Relaxed structures from a DFT study of SiH2Cl2 adsorbed on Si-terminated TiSi(210) (axes b < c < a)

They can include metastable forms and reference structures, such as a clean host or a free molecule. Learned potentials proposed many of the starting structures, and made any amorphous part.

A slab (Cl2H2Si33Ti32), relaxed in rev-vdW-DF2 with the first 36 atoms held:
69
Lattice="10.9641 0 0 -4.5495 8.8918 0 0 0 25" pbc="T T F"
Si -0.157 1.901 6
Si 4.657 3.206 6
Si -2.432 6.347 6
Si 2.382 7.652 6
Ti 2.087 3.151 6.142
Ti 6.984 4.295 6.142
Ti -0.188 7.597 6.142
Ti 4.709 8.741 6.142
Ti 1.447 0.019 6.636
Ti 6.344 1.162 6.636
Ti -0.828 4.465 6.636
Ti 4.069 5.608 6.636
Si 3.774 1.107 6.778
Si 8.588 2.413 6.778
Si 1.499 5.553 6.778
Si 6.313 6.859 6.778
Si 8.401 0.67 8.426
Si 2.251 1.975 8.426
Si 6.126 5.116 8.426
Si -0.024 6.421 8.426
Ti -0.319 1.92 8.568
Ti 4.578 3.064 8.568
Ti -2.594 6.366 8.568
Ti 2.303 7.51 8.568
Ti 7.73 3.234 9.062
Ti 1.663 4.377 9.062
Ti 5.455 7.68 9.062
Ti -0.612 8.823 9.062
Si 6.182 1.181 9.204
Si -0.907 4.322 9.204
Si 3.907 5.627 9.204
Si -3.182 8.768 9.204
Si -0.155 0.744 10.852
Si 3.72 3.885 10.852
Si -2.43 5.19 10.852
Si 1.445 8.331 10.852
Ti 8.234 0.707 11.027
Ti 2.168 1.824 11.035
Ti 5.961 5.131 11.041
Ti -0.104 6.273 11.023
Ti 5.325 2.01 11.519
Ti -0.75 3.148 11.495
Ti 3.045 6.443 11.476
Ti -3.018 7.583 11.525
Si 1.513 4.351 11.607
Si 5.359 7.555 11.649
Si -0.758 8.802 11.615
Si 7.629 3.13 11.689
Ti 3.58 3.947 13.346
Ti 1.299 8.397 13.345
Ti -0.212 0.597 13.406
Ti -2.504 5.126 13.353
Si 3.846 8.373 13.382
Si 1.306 2.753 13.474
Si 6.17 3.953 13.54
Si -0.925 7.177 13.495
Ti 2.943 0.835 13.762
Ti 0.657 5.265 13.755
Ti 5.589 6.424 13.943
Ti 7.861 1.889 13.961
Si -0.944 3.264 14.114
Si 2.895 6.323 14.108
Si 5.209 1.875 14.204
Si -3.116 7.61 14.192
H -0.078 1.225 15.098
Si 5.774 8.713 15.759
Cl 8.422 0.856 16.369
Cl 5.194 6.548 16.396
H -4.38 8.845 17.001

A slab (Cl2H2Si33Ti32), relaxed in rev-vdW-DF2 with the first 36 atoms held:
69
Lattice="10.9641 0 0 -4.5495 8.8918 0 0 0 25" pbc="T T F"
Si -0.157 1.901 6
Si 4.657 3.206 6
Si -2.432 6.347 6
Si 2.382 7.652 6
Ti 2.087 3.151 6.142
Ti 6.984 4.295 6.142
Ti -0.188 7.597 6.142
Ti 4.709 8.741 6.142
Ti 1.447 0.019 6.636
Ti 6.344 1.162 6.636
Ti -0.828 4.465 6.636
Ti 4.069 5.608 6.636
Si 3.774 1.107 6.778
Si 8.588 2.413 6.778
Si 1.499 5.553 6.778
Si 6.313 6.859 6.778
Si 8.401 0.67 8.426
Si 2.251 1.975 8.426
Si 6.126 5.116 8.426
Si -0.024 6.421 8.426
Ti -0.319 1.92 8.568
Ti 4.578 3.064 8.568
Ti -2.594 6.366 8.568
Ti 2.303 7.51 8.568
Ti 7.73 3.234 9.062
Ti 1.663 4.377 9.062
Ti 5.455 7.68 9.062
Ti -0.612 8.823 9.062
Si 6.182 1.181 9.204
Si -0.907 4.322 9.204
Si 3.907 5.627 9.204
Si -3.182 8.768 9.204
Si -0.155 0.744 10.852
Si 3.72 3.885 10.852
Si -2.43 5.19 10.852
Si 1.445 8.331 10.852
Ti 8.236 0.678 11.034
Ti 2.174 1.825 11.029
Ti 5.959 5.161 11.015
Ti -0.107 6.267 11.037
Ti 5.32 1.992 11.486
Ti -0.743 3.135 11.509
Ti 3.049 6.454 11.521
Ti -3.025 7.592 11.497
Si 7.637 3.115 11.63
Si 1.515 4.351 11.621
Si -0.761 8.793 11.615
Si 5.352 7.576 11.694
Ti 3.564 3.941 13.348
Si 6.111 3.93 13.336
Ti -0.224 0.666 13.358
Ti -2.488 5.052 13.393
Ti 1.306 8.395 13.353
Si 1.339 2.723 13.507
Si -0.967 7.19 13.497
Si 3.895 8.401 13.559
Ti 2.939 0.819 13.766
Ti 0.66 5.27 13.774
Ti 7.838 2.003 13.89
Ti 5.58 6.322 13.966
Si -3.215 7.687 14.131
Si 5.196 1.877 14.155
Si -0.872 3.148 14.169
Si 2.929 6.317 14.198
H -2.461 5.476 15.18
Si 7.877 4.05 15.64
H 7.316 2.537 15.689
Cl 6.019 5.128 16.302
Cl 8.895 3.987 17.458

A slab (Cl2H2Si33Ti32), relaxed in rev-vdW-DF2 with the first 36 atoms held:
69
Lattice="10.9641 0 0 -4.5495 8.8918 0 0 0 25" pbc="T T F"
Si -0.157 1.901 6
Si 4.657 3.206 6
Si -2.432 6.347 6
Si 2.382 7.652 6
Ti 2.087 3.151 6.142
Ti 6.984 4.295 6.142
Ti -0.188 7.597 6.142
Ti 4.709 8.741 6.142
Ti 1.447 0.019 6.636
Ti 6.344 1.162 6.636
Ti -0.828 4.465 6.636
Ti 4.069 5.608 6.636
Si 3.774 1.107 6.778
Si 8.588 2.413 6.778
Si 1.499 5.553 6.778
Si 6.313 6.859 6.778
Si 8.401 0.67 8.426
Si 2.251 1.975 8.426
Si 6.126 5.116 8.426
Si -0.024 6.421 8.426
Ti -0.319 1.92 8.568
Ti 4.578 3.064 8.568
Ti -2.594 6.366 8.568
Ti 2.303 7.51 8.568
Ti 7.73 3.234 9.062
Ti 1.663 4.377 9.062
Ti 5.455 7.68 9.062
Ti -0.612 8.823 9.062
Si 6.182 1.181 9.204
Si -0.907 4.322 9.204
Si 3.907 5.627 9.204
Si -3.182 8.768 9.204
Si -0.155 0.744 10.852
Si 3.72 3.885 10.852
Si -2.43 5.19 10.852
Si 1.445 8.331 10.852
Ti 8.235 0.69 11.027
Ti 2.189 1.819 11.037
Ti 5.954 5.132 11.04
Ti -0.107 6.272 11.043
Ti 5.32 1.996 11.506
Ti -0.754 3.15 11.477
Ti 3.046 6.46 11.491
Ti -3.007 7.585 11.515
Si 7.621 3.129 11.623
Si 5.36 7.571 11.619
Si 1.519 4.378 11.656
Si -0.75 8.79 11.668
Ti -0.194 0.604 13.354
Si 1.28 2.687 13.362
Ti 3.601 3.882 13.384
Ti -2.461 5.054 13.355
Ti 1.343 8.337 13.353
Si 6.207 3.898 13.524
Si 3.93 8.361 13.504
Si -0.928 7.141 13.55
Ti 7.884 1.883 13.761
Ti 5.624 6.353 13.772
Ti 2.943 0.877 13.886
Ti 0.706 5.195 13.958
Si -0.938 3.121 14.132
Si 2.98 6.316 14.133
Si 5.314 1.78 14.166
Si -3.177 7.6 14.202
H 3.755 4.251 15.173
Si 3.041 2.861 15.641
H 2.44 1.36 15.704
Cl 1.314 4.066 16.391
Cl 4.132 2.729 17.416

A slab (Cl2H2Si33Ti32), relaxed in rev-vdW-DF2 with the first 36 atoms held:
69
Lattice="10.9641 0 0 -4.5495 8.8918 0 0 0 25" pbc="T T F"
Si -0.157 1.901 6
Si 4.657 3.206 6
Si -2.432 6.347 6
Si 2.382 7.652 6
Ti 2.087 3.151 6.142
Ti 6.984 4.295 6.142
Ti -0.188 7.597 6.142
Ti 4.709 8.741 6.142
Ti 1.447 0.019 6.636
Ti 6.344 1.162 6.636
Ti -0.828 4.465 6.636
Ti 4.069 5.608 6.636
Si 3.774 1.107 6.778
Si 8.588 2.413 6.778
Si 1.499 5.553 6.778
Si 6.313 6.859 6.778
Si 8.401 0.67 8.426
Si 2.251 1.975 8.426
Si 6.126 5.116 8.426
Si -0.024 6.421 8.426
Ti -0.319 1.92 8.568
Ti 4.578 3.064 8.568
Ti -2.594 6.366 8.568
Ti 2.303 7.51 8.568
Ti 7.73 3.234 9.062
Ti 1.663 4.377 9.062
Ti 5.455 7.68 9.062
Ti -0.612 8.823 9.062
Si 6.182 1.181 9.204
Si -0.907 4.322 9.204
Si 3.907 5.627 9.204
Si -3.182 8.768 9.204
Si -0.155 0.744 10.852
Si 3.72 3.885 10.852
Si -2.43 5.19 10.852
Si 1.445 8.331 10.852
Ti 8.234 0.685 11.043
Ti 2.17 1.831 11.026
Ti 5.963 5.153 11.034
Ti -0.114 6.272 11.039
Ti 5.325 1.996 11.488
Ti -0.733 3.132 11.477
Ti 3.052 6.459 11.507
Ti -3.023 7.588 11.514
Si 1.516 4.364 11.615
Si -0.763 8.805 11.611
Si 7.646 3.118 11.661
Si 5.353 7.578 11.692
Ti 3.577 3.95 13.346
Ti -0.2 0.65 13.351
Si 6.137 3.916 13.381
Ti -2.502 5.101 13.386
Ti 1.316 8.41 13.351
Si 1.332 2.742 13.498
Si -0.96 7.219 13.493
Si 3.905 8.414 13.553
Ti 2.948 0.855 13.756
Ti 0.65 5.282 13.764
Ti 7.837 1.975 13.959
Ti 5.629 6.336 13.962
Si -0.889 3.134 14.091
Si 2.907 6.334 14.149
Si 5.198 1.886 14.162
Si -3.179 7.723 14.186
H -1.81 5.003 15.065
Si 7.623 5.211 15.749
Cl 7.572 3.08 16.439
Cl 5.478 5.745 16.362
H -2.798 5.89 16.958

A slab (Cl2H2Si33Ti32), relaxed in rev-vdW-DF2 with the first 36 atoms held:
69
Lattice="10.9641 0 0 -4.5495 8.8918 0 0 0 25" pbc="T T F"
Si -0.157 1.901 6
Si 4.657 3.206 6
Si -2.432 6.347 6
Si 2.382 7.652 6
Ti 2.087 3.151 6.142
Ti 6.984 4.295 6.142
Ti -0.188 7.597 6.142
Ti 4.709 8.741 6.142
Ti 1.447 0.019 6.636
Ti 6.344 1.162 6.636
Ti -0.828 4.465 6.636
Ti 4.069 5.608 6.636
Si 3.774 1.107 6.778
Si 8.588 2.413 6.778
Si 1.499 5.553 6.778
Si 6.313 6.859 6.778
Si 8.401 0.67 8.426
Si 2.251 1.975 8.426
Si 6.126 5.116 8.426
Si -0.024 6.421 8.426
Ti -0.319 1.92 8.568
Ti 4.578 3.064 8.568
Ti -2.594 6.366 8.568
Ti 2.303 7.51 8.568
Ti 7.73 3.234 9.062
Ti 1.663 4.377 9.062
Ti 5.455 7.68 9.062
Ti -0.612 8.823 9.062
Si 6.182 1.181 9.204
Si -0.907 4.322 9.204
Si 3.907 5.627 9.204
Si -3.182 8.768 9.204
Si -0.155 0.744 10.852
Si 3.72 3.885 10.852
Si -2.43 5.19 10.852
Si 1.445 8.331 10.852
Ti 8.23 0.693 11.033
Ti 2.177 1.822 11.04
Ti 5.945 5.133 11.044
Ti -0.103 6.268 11.039
Ti 5.321 1.998 11.488
Ti -0.744 3.147 11.51
Ti 3.054 6.454 11.481
Ti -3.026 7.588 11.51
Si 7.625 3.13 11.614
Si 1.53 4.354 11.634
Si 5.348 7.584 11.64
Si -0.758 8.79 11.626
Ti 1.309 8.369 13.342
Ti -0.209 0.645 13.356
Ti -2.485 5.068 13.353
Si 1.305 2.731 13.514
Si 6.204 3.894 13.486
Ti 3.599 3.954 13.463
Si -0.982 7.175 13.528
Si 3.913 8.38 13.522
Ti 2.933 0.817 13.776
Ti 7.867 1.908 13.771
Ti 0.633 5.268 13.77
Ti 5.561 6.318 13.827
Si 5.26 1.804 14.136
Si 2.874 6.353 14.1
Si -0.932 3.175 14.19
Si -3.223 7.629 14.186
H 3.49 3.71 15.319
H 5.549 6.12 15.691
Si 4.491 4.899 15.786
Cl 5.743 3.696 16.983
Cl 3.235 5.741 17.246
